Relaxed surfaces of BaMgBiH (P4/nmm)

Miller indices refer to the conventional cell with roughly a = 4.6 Å, c = 9.9 Å. A slab's termination, or an adsorbate's site, needn't be the most stable one. Unless it was free, the lattice is the bulk crystal's, which may come from another functional.

A (102) slab (8 Ba, 8 Bi, 8 H and 8 Mg atoms), relaxed in r2SCAN:
32
Lattice="4.7265 0 0 0 13.4505 0 0 0 27.5683" pbc="T T F"
H 3.545 9.079 7.989
Mg 3.545 2.479 8.119
Bi 3.545 13.067 8.27
Ba 3.545 6.608 8.837
Ba 1.182 10.24 8.831
Bi 1.182 3.849 8.971
Mg 1.182 0.858 9.523
H 1.182 7.612 9.518
Mg 3.545 12.731 11.204
H 3.545 5.975 11.319
Bi 3.545 9.769 11.678
Ba 3.545 3.372 12.032
Ba 1.182 6.908 12.248
Bi 1.182 0.524 12.52
H 1.182 4.313 12.943
Mg 1.182 11.059 12.942
H 3.545 2.657 14.625
Mg 3.545 9.362 14.626
Bi 3.545 6.446 15.049
Ba 3.545 0.063 15.32
Ba 1.182 3.598 15.536
Bi 1.182 10.652 15.891
H 1.182 0.995 16.249
Mg 1.182 7.69 16.364
Mg 3.545 6.112 18.045
H 3.545 12.809 18.05
Bi 3.545 3.121 18.597
Ba 1.182 0.362 18.731
Ba 3.545 10.18 18.738
Bi 1.182 7.354 19.298
Mg 1.182 4.492 19.45
H 1.182 11.342 19.58

A (103) slab (8 Ba, 8 Bi, 8 H and 8 Mg atoms), relaxed in r2SCAN with the first 12 atoms held:
32
Lattice="4.7265 0 0 0 17.106 0 0 0 26.5364" pbc="T T F"
Ba 1.182 12.933 11.617
Bi 3.545 15.843 11.705
Mg 3.545 1.697 11.866
H 1.182 10.25 11.866
H 3.545 8.291 13.188
Mg 1.182 16.844 13.188
Bi 1.182 2.697 13.349
Ba 3.545 5.608 13.437
Ba 1.182 9.015 14.26
Bi 3.545 11.925 14.349
H 1.182 6.332 14.51
Mg 3.545 14.885 14.51
H 3.545 16.197 7.919
Ba 3.545 13.762 8.282
Bi 3.545 2.752 9.048
H 1.182 14.186 9.033
Ba 1.182 0.032 9.126
Mg 3.545 5.577 9.426
H 3.545 12.078 10.222
Mg 1.182 3.709 10.55
Bi 1.182 6.751 10.513
Ba 3.545 9.432 10.973
H 3.545 4.292 15.865
Bi 1.182 15.876 15.914
Mg 1.182 12.921 15.962
Ba 3.545 1.598 16.111
Ba 1.182 5.158 16.794
Bi 3.545 7.844 17.006
H 1.182 2.569 17.124
Mg 3.545 10.926 17.208
Mg 1.182 9.05 18.171
Bi 1.182 11.855 18.677

A (001) slab (8 Ba, 8 Bi, 8 H and 8 Mg atoms), relaxed in r2SCAN with the first 16 atoms held:
32
Lattice="6.6843 0 0 0 6.6843 0 0 0 34.9369" pbc="T T F"
Mg 0 1.671 13.978
Mg 3.342 1.671 13.978
Mg 0 5.013 13.978
Mg 3.342 5.013 13.978
Bi 5.013 0 15.768
Bi 1.671 3.342 15.768
Ba 1.671 0 17.468
Ba 5.013 3.342 17.468
H 0 1.671 18.763
H 3.342 1.671 18.763
H 0 5.013 18.763
H 3.342 5.013 18.763
Ba 5.013 0 20.057
Ba 1.671 3.342 20.057
Bi 1.671 0 21.758
Bi 5.013 3.342 21.758
Ba 1.671 0 8.048
H 0.121 1.55 9.131
H 3.221 1.55 9.131
H 0.121 5.135 9.131
H 3.221 5.135 9.131
Ba 5.013 0 10.488
Ba 1.671 3.342 10.488
Bi 1.671 0 12.174
Bi 5.013 3.342 12.197
Mg 0.04 1.631 23.548
Mg 3.302 1.631 23.548
Mg 0.04 5.053 23.548
Mg 3.302 5.053 23.548
Bi 5.013 0 25.34
Bi 1.671 3.342 25.34
Ba 5.013 3.342 26.414
